Relaxed crystal structures

Ag5SbSe4Br2 (Amm2), relaxed in r2SCAN+rVV10:
{"group": "Amm2", "cell": {"a": 7.993, "b": 12.085, "c": 6.308}, "sites": [["Ag", "2a", 0, 0, 0], ["Ag", "8f", 0.2682, 0.2017, 0.4441], ["Sb", "2b", 0.5, 0, 0.0492], ["Se", "4c", 0.2427, 0, 0.2781], ["Se", "4e", 0.5, 0.1648, 0.8015], ["Br", "4d", 0, 0.1694, 0.7155]]}

AgSbSe2 (Fd-3m), relaxed in r2SCAN+rVV10:
{"group": "Fd-3m", "origin": 2, "cell": {"a": 11.451}, "sites": [["Ag", "16c", 0, 0, 0], ["Sb", "16d", 0.5, 0.5, 0.5], ["Se", "32e", 0.2481, 0.2481, 0.2481]]}

SbSeBr (P3m1), relaxed in r2SCAN+rVV10:
{"group": "P3m1", "cell": {"a": 4.017, "c": 6.404}, "sites": [["Sb", "1a", 0, 0, 0], ["Se", "1b", "1/3", "2/3", 0.238], ["Br", "1c", "2/3", "1/3", 0.6998]]}

Ag3SeBr (P21/m), relaxed in r2SCAN+rVV10:
{"group": "P2_1/m", "cell": {"a": 4.305, "b": 5.816, "c": 8.785, "beta": 100.35}, "sites": [["Ag", "2a", 0, 0, 0], ["Ag", "2e", 0.2263, 0.25, 0.3671], ["Ag", "2e", 0.4202, 0.25, 0.836], ["Se", "2e", 0.6891, 0.25, 0.163], ["Br", "2e", 0.7558, 0.25, 0.6018]]}

Ag3SeBr (R3m), relaxed in r2SCAN+rVV10:
{"group": "R3m", "cell": {"a": 4.528, "c": 20.612}, "sites": [["Se", "3a", 0, 0, 0], ["Br", "3a", 0, 0, 0.524], ["Ag", "3a", 0, 0, 0.1287], ["Ag", "3a", 0, 0, 0.392], ["Ag", "3a", 0, 0, 0.6709]]}

Ag2Se (P21/c), relaxed in r2SCAN+rVV10:
{"group": "P2_1/n", "cell": {"a": 4.4, "b": 6.985, "c": 8.014, "beta": 104.79}, "sites": [["Ag", "4e", 0.7646, 0.0251, 0.3399], ["Ag", "4e", 0.2228, 0.3602, 0.4624], ["Se", "4e", 0.3198, 0.2502, 0.1525]]}

Ag3SbSe4 (Pmn21), relaxed in r2SCAN+rVV10:
{"group": "Pmn2_1", "cell": {"a": 8.138, "b": 7.529, "c": 6.809}, "sites": [["Sb", "2a", 0, 0.8044, 0.5], ["Ag", "2a", 0, 0.1634, -0.1014], ["Ag", "4b", 0.2029, 0.281, 0.5315], ["Se", "2a", 0, 0.8184, 0.8695], ["Se", "2a", 0, 0.097, 0.3201], ["Se", "4b", 0.2544, 0.3758, 0.8961]]}

Ag4SbSe4Br (I-4), relaxed in r2SCAN+rVV10:
{"group": "I-4", "cell": {"a": 8.782, "c": 6.655}, "sites": [["Sb", "2a", 0, 0, 0], ["Ag", "8g", 0.434, 0.7348, 0.0286], ["Se", "8g", 0.0942, 0.2251, 0.2013], ["Br", "2d", 0, 0.5, 0.75]]}

Ag3SbSe3 (R3c), relaxed in r2SCAN+rVV10:
{"group": "R3c", "cell": {"a": 11.46, "c": 8.879}, "sites": [["Sb", "6a", 0, 0, 0], ["Ag", "18b", 0.2519, 0.2938, 0.186], ["Se", "18b", 0.2242, 0.0948, 0.3458]]}
